Relaxed structures from a DFT study of Mo(N(CH3)2)4 adsorbed on Mo(110) precovered with 11.4 H per nm²

They can include metastable forms and reference structures, such as a clean host or a free molecule. Learned potentials proposed many of the starting structures, and made any amorphous part.

A slab (C8H44Mo101N4), relaxed in rev-vdW-DF2 with the first 50 atoms held:
157
Lattice="13.6343 0 0 -4.5448 12.8545 0 0 0 25" pbc="T T F"
Mo 0 0 6
Mo 2.727 0 6
Mo 5.454 0 6
Mo 8.181 0 6
Mo 10.907 0 6
Mo -0.909 2.571 6
Mo 1.818 2.571 6
Mo 4.545 2.571 6
Mo 7.272 2.571 6
Mo 9.998 2.571 6
Mo -1.818 5.142 6
Mo 0.909 5.142 6
Mo 3.636 5.142 6
Mo 6.363 5.142 6
Mo 9.089 5.142 6
Mo -2.727 7.713 6
Mo 0 7.713 6
Mo 2.727 7.713 6
Mo 5.454 7.713 6
Mo 8.181 7.713 6
Mo -3.636 10.284 6
Mo -0.909 10.284 6
Mo 1.818 10.284 6
Mo 4.545 10.284 6
Mo 7.272 10.284 6
Mo 0.909 1.286 8.226
Mo 3.636 1.286 8.226
Mo 6.363 1.286 8.226
Mo 9.089 1.286 8.226
Mo 11.816 1.286 8.226
Mo 0 3.856 8.226
Mo 2.727 3.856 8.226
Mo 5.454 3.856 8.226
Mo 8.181 3.856 8.226
Mo 10.907 3.856 8.226
Mo -0.909 6.427 8.226
Mo 1.818 6.427 8.226
Mo 4.545 6.427 8.226
Mo 7.272 6.427 8.226
Mo 9.999 6.427 8.226
Mo -1.818 8.998 8.226
Mo 0.909 8.998 8.226
Mo 3.636 8.998 8.226
Mo 6.363 8.998 8.226
Mo 9.089 8.998 8.226
Mo -2.727 11.569 8.226
Mo 0 11.569 8.226
Mo 2.727 11.569 8.226
Mo 5.454 11.569 8.226
Mo 8.181 11.569 8.226
Mo 5.453 0 10.442
Mo 4.555 2.562 10.442
Mo -1.797 5.13 10.448
Mo 0.922 5.145 10.435
Mo 3.643 5.142 10.446
Mo 6.376 5.134 10.447
Mo 9.098 5.131 10.446
Mo -2.724 7.709 10.438
Mo 0.005 7.712 10.447
Mo 2.733 7.717 10.448
Mo 5.451 7.697 10.446
Mo 8.19 7.709 10.446
Mo 1.817 10.278 10.448
Mo 4.544 10.28 10.45
Mo 7.259 10.251 10.419
Mo 3.645 12.842 10.438
Mo 0.01 0.001 10.468
Mo 2.7 0.018 10.488
Mo -0.864 2.54 10.479
Mo 10.038 2.548 10.459
Mo 1.829 2.573 10.457
Mo 7.292 2.561 10.453
Mo -3.633 10.295 10.472
Mo -0.929 10.303 10.457
Mo 6.379 12.846 10.467
Mo 2.799 3.872 12.544
Mo 9.122 1.23 12.598
Mo 3.68 1.273 12.611
Mo 6.412 1.266 12.633
Mo 5.521 3.84 12.639
Mo 8.229 3.821 12.64
Mo 10.951 3.828 12.594
Mo 0.091 3.88 12.614
Mo -0.868 6.41 12.639
Mo 1.865 6.404 12.636
Mo 4.591 6.413 12.644
Mo 7.318 6.374 12.645
Mo 10.041 6.385 12.629
Mo -1.804 8.945 12.601
Mo 6.396 8.932 12.617
Mo 0.935 8.983 12.633
Mo 9.103 8.954 12.588
Mo 2.76 11.526 12.626
Mo 5.491 11.524 12.586
Mo 0.021 11.57 12.602
Mo 8.184 11.571 12.608
Mo 3.654 8.967 12.655
Mo 0.969 1.305 12.818
Mo 11.85 1.182 12.853
Mo -2.849 11.543 12.888
H 12.292 2.968 13.602
H -1.33 10.569 13.554
H 6.805 10.565 13.648
H 7.671 0.342 13.72
H 4.978 0.354 13.691
H 6.771 2.918 13.749
H 9.53 2.886 13.692
H 4.071 3.007 13.669
H 3.138 5.514 13.725
H 8.609 5.488 13.737
H 11.316 5.485 13.722
H -0.535 8.074 13.726
H 2.204 8.072 13.739
H 7.652 8.054 13.73
H 10.396 8.057 13.687
H 4.013 10.625 13.732
H 1.288 10.671 13.711
H 5.856 5.501 13.75
H 0.41 5.565 13.76
H 4.937 8.075 13.751
H 3.13 0.636 14.86
H 0.041 3.436 14.907
Mo 13.604 0.009 14.962
N 11.524 0.917 15.023
N 1.288 1.698 14.957
H 9.406 9.391 15.023
H 5.957 11.884 14.992
H 9.44 0.473 15.148
N -3.168 11.257 15.069
H 8.378 10.793 15.246
H 1.755 3.736 15.305
C 10.419 0.036 15.437
C 0.917 3.032 15.449
C 2.633 1.392 15.493
H 3.253 2.301 15.515
C 9.397 10.384 15.527
H -1.154 11.669 15.625
H 12.077 2.89 15.66
H 10.353 2.518 15.795
C 11.37 2.098 15.902
H -1.709 10.026 15.979
C -2.014 11.088 15.971
H 2.606 0.974 16.511
H 0.642 3.041 16.518
H 5.845 12.771 16.535
H 9.427 10.233 16.617
H 11.516 1.804 16.956
H -2.281 11.394 16.999
N 13.51 0.094 17.052
H 7.444 11.448 17.099
H 1.276 1.588 17.637
C 8.027 12.094 17.767
C 0.539 0.901 18.055
H 7.309 12.694 18.366
H 8.553 11.437 18.492
H -0.192 1.51 18.631
H 1.063 0.265 18.801

A slab (C8H44Mo101N4), relaxed in rev-vdW-DF2 with the first 50 atoms held:
157
Lattice="13.6343 0 0 -4.5448 12.8545 0 0 0 25" pbc="T T F"
Mo 0 0 6
Mo 2.727 0 6
Mo 5.454 0 6
Mo 8.181 0 6
Mo 10.907 0 6
Mo -0.909 2.571 6
Mo 1.818 2.571 6
Mo 4.545 2.571 6
Mo 7.272 2.571 6
Mo 9.998 2.571 6
Mo -1.818 5.142 6
Mo 0.909 5.142 6
Mo 3.636 5.142 6
Mo 6.363 5.142 6
Mo 9.089 5.142 6
Mo -2.727 7.713 6
Mo 0 7.713 6
Mo 2.727 7.713 6
Mo 5.454 7.713 6
Mo 8.181 7.713 6
Mo -3.636 10.284 6
Mo -0.909 10.284 6
Mo 1.818 10.284 6
Mo 4.545 10.284 6
Mo 7.272 10.284 6
Mo 0.909 1.286 8.226
Mo 3.636 1.286 8.226
Mo 6.363 1.286 8.226
Mo 9.089 1.286 8.226
Mo 11.816 1.286 8.226
Mo 0 3.856 8.226
Mo 2.727 3.856 8.226
Mo 5.454 3.856 8.226
Mo 8.181 3.856 8.226
Mo 10.907 3.856 8.226
Mo -0.909 6.427 8.226
Mo 1.818 6.427 8.226
Mo 4.545 6.427 8.226
Mo 7.272 6.427 8.226
Mo 9.999 6.427 8.226
Mo -1.818 8.998 8.226
Mo 0.909 8.998 8.226
Mo 3.636 8.998 8.226
Mo 6.363 8.998 8.226
Mo 9.089 8.998 8.226
Mo -2.727 11.569 8.226
Mo 0 11.569 8.226
Mo 2.727 11.569 8.226
Mo 5.454 11.569 8.226
Mo 8.181 11.569 8.226
Mo 0.008 -0.001 10.442
Mo 10.913 0 10.45
Mo -0.907 2.568 10.444
Mo 1.826 2.567 10.441
Mo 4.555 2.565 10.441
Mo 7.285 2.561 10.448
Mo 10.009 2.573 10.443
Mo 0.912 5.129 10.434
Mo 6.373 5.145 10.447
Mo 9.096 5.138 10.439
Mo -2.725 7.709 10.436
Mo -0.001 7.699 10.439
Mo -0.903 10.281 10.44
Mo 9.998 10.274 10.445
Mo -1.809 12.849 10.44
Mo 0.931 12.839 10.44
Mo -1.812 5.139 10.452
Mo 3.64 5.136 10.45
Mo 2.727 7.708 10.455
Mo 5.427 7.737 10.498
Mo 8.157 7.731 10.468
Mo 4.585 10.249 10.492
Mo 1.856 10.254 10.452
Mo 7.239 10.3 10.489
Mo 3.682 12.824 10.458
Mo 3.697 1.243 12.62
Mo 0.97 1.272 12.633
Mo 6.401 1.254 12.608
Mo 9.163 1.266 12.595
Mo 11.868 1.298 12.58
Mo 0.043 3.84 12.644
Mo 2.772 3.812 12.638
Mo 5.478 3.795 12.647
Mo 8.219 3.819 12.635
Mo 10.945 3.831 12.64
Mo 1.835 6.343 12.614
Mo -0.89 6.398 12.63
Mo 4.557 6.398 12.585
Mo 7.28 6.396 12.573
Mo 10.01 6.416 12.616
Mo 0.919 8.942 12.582
Mo -1.773 8.979 12.625
Mo 9.116 9.007 12.572
Mo 0.039 11.542 12.614
Mo 2.833 11.486 12.582
Mo -2.659 11.575 12.645
Mo 8.219 11.598 12.573
Mo 3.703 8.945 12.929
Mo 5.563 11.547 12.862
Mo 6.397 8.998 12.951
H 7.688 0.298 13.589
H 2.108 7.934 13.631
H 1.359 10.618 13.592
H 9.537 10.712 13.637
H 4.98 0.331 13.716
H 13.166 0.416 13.666
H 1.317 2.93 13.74
H 6.774 2.905 13.734
H 9.491 2.919 13.738
H 12.226 2.944 13.733
H 5.817 5.44 13.652
H 3.105 5.454 13.706
H 8.579 5.504 13.681
H 11.284 5.508 13.718
H -0.519 8.083 13.731
H 10.404 8.071 13.659
H -1.399 10.649 13.737
H 2.215 0.373 13.758
H 4.038 2.929 13.757
H 0.37 5.507 13.753
H 9.043 8.603 15.092
N 6.93 8.652 15.07
N 5.545 11.975 15.065
N 3.418 8.966 15.178
Mo 5.239 9.922 15.249
H 7.678 11.908 15.235
H 9.12 0.993 15.254
H 7.669 6.685 15.258
H 5.898 6.797 15.251
H 8.35 10.224 15.348
H 4.086 6.943 15.361
H 1.35 9.322 15.417
H 11.495 0.638 15.516
H 2.337 10.787 15.497
H 3.498 12.461 15.487
C 6.805 7.283 15.609
C 8.217 9.166 15.575
H 2.384 7.21 15.744
C 6.816 12.409 15.688
C 4.512 12.827 15.687
C 3.396 7.642 15.843
C 2.311 9.728 15.787
H 6.815 7.259 16.711
H 8.336 9.017 16.66
H 9.221 0.062 16.772
H 6.801 12.211 16.776
H 3.649 7.743 16.913
H 2.328 9.632 16.884
N 5.424 9.873 17.297
H 3.708 11.143 17.437
H 7.064 8.627 17.852
C 4.448 10.643 18.068
C 6.315 9.287 18.285
H 4.949 11.42 18.681
H 3.9 9.989 18.776
H 6.851 10.076 18.854
H 5.742 8.697 19.029

A slab (C8H44Mo101N4), relaxed in rev-vdW-DF2 with the first 50 atoms held:
157
Lattice="13.6343 0 0 -4.5448 12.8545 0 0 0 25" pbc="T T F"
Mo 0 0 6
Mo 2.727 0 6
Mo 5.454 0 6
Mo 8.181 0 6
Mo 10.907 0 6
Mo -0.909 2.571 6
Mo 1.818 2.571 6
Mo 4.545 2.571 6
Mo 7.272 2.571 6
Mo 9.998 2.571 6
Mo -1.818 5.142 6
Mo 0.909 5.142 6
Mo 3.636 5.142 6
Mo 6.363 5.142 6
Mo 9.089 5.142 6
Mo -2.727 7.713 6
Mo 0 7.713 6
Mo 2.727 7.713 6
Mo 5.454 7.713 6
Mo 8.181 7.713 6
Mo -3.636 10.284 6
Mo -0.909 10.284 6
Mo 1.818 10.284 6
Mo 4.545 10.284 6
Mo 7.272 10.284 6
Mo 0.909 1.286 8.226
Mo 3.636 1.286 8.226
Mo 6.363 1.286 8.226
Mo 9.089 1.286 8.226
Mo 11.816 1.286 8.226
Mo 0 3.856 8.226
Mo 2.727 3.856 8.226
Mo 5.454 3.856 8.226
Mo 8.181 3.856 8.226
Mo 10.907 3.856 8.226
Mo -0.909 6.427 8.226
Mo 1.818 6.427 8.226
Mo 4.545 6.427 8.226
Mo 7.272 6.427 8.226
Mo 9.999 6.427 8.226
Mo -1.818 8.998 8.226
Mo 0.909 8.998 8.226
Mo 3.636 8.998 8.226
Mo 6.363 8.998 8.226
Mo 9.089 8.998 8.226
Mo -2.727 11.569 8.226
Mo 0 11.569 8.226
Mo 2.727 11.569 8.226
Mo 5.454 11.569 8.226
Mo 8.181 11.569 8.226
Mo 5.454 0 10.442
Mo 4.555 2.562 10.441
Mo -1.797 5.13 10.448
Mo 0.922 5.144 10.435
Mo 3.643 5.142 10.446
Mo 6.376 5.134 10.447
Mo 9.098 5.131 10.446
Mo -2.724 7.709 10.437
Mo 0.005 7.712 10.447
Mo 2.733 7.717 10.448
Mo 5.451 7.697 10.446
Mo 8.19 7.709 10.446
Mo 1.818 10.278 10.448
Mo 4.544 10.28 10.45
Mo 7.259 10.251 10.419
Mo 3.646 12.841 10.438
Mo 0.011 0.001 10.468
Mo 2.701 0.018 10.488
Mo -0.864 2.539 10.479
Mo 10.038 2.548 10.459
Mo 1.829 2.573 10.457
Mo 7.292 2.561 10.453
Mo -3.633 10.294 10.472
Mo -0.928 10.302 10.457
Mo 6.38 12.846 10.467
Mo 2.8 3.872 12.544
Mo 9.122 1.229 12.598
Mo 3.68 1.274 12.611
Mo 6.412 1.265 12.634
Mo 5.521 3.839 12.639
Mo 8.229 3.821 12.64
Mo 10.951 3.827 12.594
Mo 0.09 3.879 12.614
Mo -0.868 6.409 12.639
Mo 1.865 6.404 12.636
Mo 4.591 6.413 12.644
Mo 7.318 6.374 12.645
Mo 10.041 6.385 12.629
Mo -1.803 8.944 12.6
Mo 6.397 8.932 12.617
Mo 0.936 8.983 12.633
Mo 9.102 8.953 12.588
Mo 2.761 11.526 12.626
Mo 5.49 11.523 12.586
Mo 0.022 11.57 12.602
Mo 8.185 11.571 12.608
Mo 3.654 8.967 12.655
Mo 0.969 1.304 12.818
Mo 11.85 1.182 12.853
Mo -2.847 11.543 12.887
H 12.292 2.967 13.602
H -1.328 10.568 13.552
H 6.807 10.565 13.648
H 7.671 0.342 13.721
H 4.976 0.354 13.692
H 6.771 2.918 13.748
H 9.53 2.885 13.692
H 4.07 3.007 13.67
H 3.138 5.514 13.725
H 8.609 5.488 13.737
H 11.316 5.484 13.722
H -0.535 8.073 13.726
H 2.204 8.072 13.738
H 7.652 8.054 13.731
H 10.396 8.056 13.686
H 4.012 10.625 13.733
H 1.288 10.671 13.712
H 5.856 5.501 13.75
H 0.41 5.566 13.76
H 4.937 8.075 13.751
H 3.131 0.646 14.86
H 0.035 3.438 14.907
Mo 13.605 0.007 14.961
N 11.523 0.913 15.021
N 1.284 1.702 14.957
H 9.42 9.387 15.032
H 5.962 11.877 14.991
N -3.161 11.26 15.067
H 9.441 0.463 15.15
H 8.387 10.787 15.244
H 1.749 3.741 15.303
C 10.422 0.028 15.437
C 0.912 3.036 15.448
C 2.629 1.398 15.495
H 3.248 2.309 15.522
C 9.408 10.383 15.53
H -1.147 11.678 15.619
H 12.073 2.887 15.659
H 10.349 2.51 15.796
C 11.367 2.093 15.902
H -1.696 10.033 15.973
C -2.005 11.094 15.966
H 2.601 0.975 16.511
H 0.637 3.046 16.517
H 5.85 12.762 16.534
H 9.439 10.241 16.621
N 13.51 0.093 17.05
H 11.515 1.799 16.955
H -2.271 11.399 16.994
H 7.456 11.436 17.098
H 1.27 1.592 17.634
C 8.03 12.09 17.765
C 0.529 0.91 18.052
H 7.303 12.688 18.356
H 8.558 11.442 18.496
H -0.208 1.524 18.614
H 1.045 0.282 18.809

A slab (C8H44Mo101N4), relaxed in rev-vdW-DF2 with the first 50 atoms held:
157
Lattice="13.6343 0 0 -4.5448 12.8545 0 0 0 25" pbc="T T F"
Mo 0 0 6
Mo 2.727 0 6
Mo 5.454 0 6
Mo 8.181 0 6
Mo 10.907 0 6
Mo -0.909 2.571 6
Mo 1.818 2.571 6
Mo 4.545 2.571 6
Mo 7.272 2.571 6
Mo 9.998 2.571 6
Mo -1.818 5.142 6
Mo 0.909 5.142 6
Mo 3.636 5.142 6
Mo 6.363 5.142 6
Mo 9.089 5.142 6
Mo -2.727 7.713 6
Mo 0 7.713 6
Mo 2.727 7.713 6
Mo 5.454 7.713 6
Mo 8.181 7.713 6
Mo -3.636 10.284 6
Mo -0.909 10.284 6
Mo 1.818 10.284 6
Mo 4.545 10.284 6
Mo 7.272 10.284 6
Mo 0.909 1.286 8.226
Mo 3.636 1.286 8.226
Mo 6.363 1.286 8.226
Mo 9.089 1.286 8.226
Mo 11.816 1.286 8.226
Mo 0 3.856 8.226
Mo 2.727 3.856 8.226
Mo 5.454 3.856 8.226
Mo 8.181 3.856 8.226
Mo 10.907 3.856 8.226
Mo -0.909 6.427 8.226
Mo 1.818 6.427 8.226
Mo 4.545 6.427 8.226
Mo 7.272 6.427 8.226
Mo 9.999 6.427 8.226
Mo -1.818 8.998 8.226
Mo 0.909 8.998 8.226
Mo 3.636 8.998 8.226
Mo 6.363 8.998 8.226
Mo 9.089 8.998 8.226
Mo -2.727 11.569 8.226
Mo 0 11.569 8.226
Mo 2.727 11.569 8.226
Mo 5.454 11.569 8.226
Mo 8.181 11.569 8.226
Mo 0.005 0 10.444
Mo -0.907 2.572 10.444
Mo 1.821 2.569 10.445
Mo 4.55 2.564 10.44
Mo 7.281 2.557 10.437
Mo 10.009 2.573 10.441
Mo 0.909 5.14 10.444
Mo 3.637 5.137 10.443
Mo 6.366 5.137 10.438
Mo 0.001 7.702 10.441
Mo -3.63 10.282 10.438
Mo -0.893 10.279 10.438
Mo 0.928 12.841 10.438
Mo -1.81 12.852 10.44
Mo 10.915 0 10.452
Mo -1.815 5.139 10.458
Mo 9.095 5.144 10.45
Mo 2.73 7.706 10.452
Mo 5.431 7.736 10.499
Mo 8.155 7.731 10.465
Mo 10.907 7.706 10.45
Mo 1.86 10.251 10.452
Mo 4.589 10.253 10.479
Mo 7.243 10.297 10.498
Mo 3.68 12.826 10.451
Mo 3.691 1.246 12.621
Mo 0.964 1.273 12.633
Mo 6.396 1.261 12.601
Mo 9.159 1.259 12.592
Mo 11.864 1.292 12.581
Mo 2.756 3.807 12.632
Mo 5.473 3.811 12.641
Mo 8.213 3.794 12.624
Mo 10.943 3.844 12.643
Mo -0.887 6.396 12.642
Mo 1.827 6.378 12.579
Mo 4.536 6.397 12.59
Mo 7.249 6.358 12.592
Mo 0.956 8.941 12.594
Mo -1.749 8.988 12.623
Mo 9.148 9.041 12.593
Mo 0.034 11.546 12.604
Mo 2.836 11.486 12.568
Mo -2.677 11.566 12.64
Mo 8.203 11.588 12.59
Mo 0.026 3.837 12.665
Mo 10.008 6.419 12.656
Mo 3.686 8.922 12.873
Mo 5.538 11.547 12.871
Mo 6.34 9.017 12.991
H 8.524 7.469 13.475
H 7.684 0.303 13.57
H 1.365 10.655 13.582
H 4.981 0.334 13.71
H 2.218 0.361 13.743
H 13.154 0.413 13.678
H 4.034 2.929 13.742
H 6.758 2.906 13.729
H 9.491 2.902 13.727
H 12.206 2.947 13.748
H 5.763 5.447 13.691
H 8.515 5.386 13.676
H 0.38 5.506 13.748
H 3.084 5.453 13.673
H 11.286 5.515 13.747
H -0.484 8.078 13.725
H 10.487 8.17 13.675
H -1.396 10.655 13.729
H 9.512 10.749 13.687
H 1.308 2.931 13.752
N 6.828 8.685 15.131
N 3.273 8.868 15.075
N 5.407 11.948 15.075
Mo 5.087 9.893 15.246
H 8.907 0.922 15.318
H 5.87 6.789 15.305
H 4.054 6.882 15.254
H 8.935 8.667 15.325
H 1.18 9.141 15.274
H 8.221 10.288 15.325
H 7.538 11.972 15.274
H 7.637 6.748 15.388
H 2.119 10.63 15.48
H 3.335 12.343 15.461
H 11.279 0.655 15.599
H 2.324 7.043 15.572
C 6.74 7.321 15.69
C 3.304 7.532 15.716
C 8.072 9.267 15.674
C 2.122 9.554 15.694
C 6.651 12.415 15.733
C 4.33 12.738 15.704
H 6.704 7.319 16.79
H 3.511 7.628 16.799
H 8.098 9.255 16.775
H 2.104 9.383 16.782
H 6.629 12.178 16.813
H 4.467 12.78 16.796
N 5.168 9.826 17.305
H 3.383 11.006 17.376
H 6.873 8.703 17.933
C 4.105 10.518 18.035
C 6.028 9.261 18.333
H 3.547 9.811 18.682
H 4.527 11.295 18.705
H 5.456 8.577 18.992
H 6.435 10.061 18.986
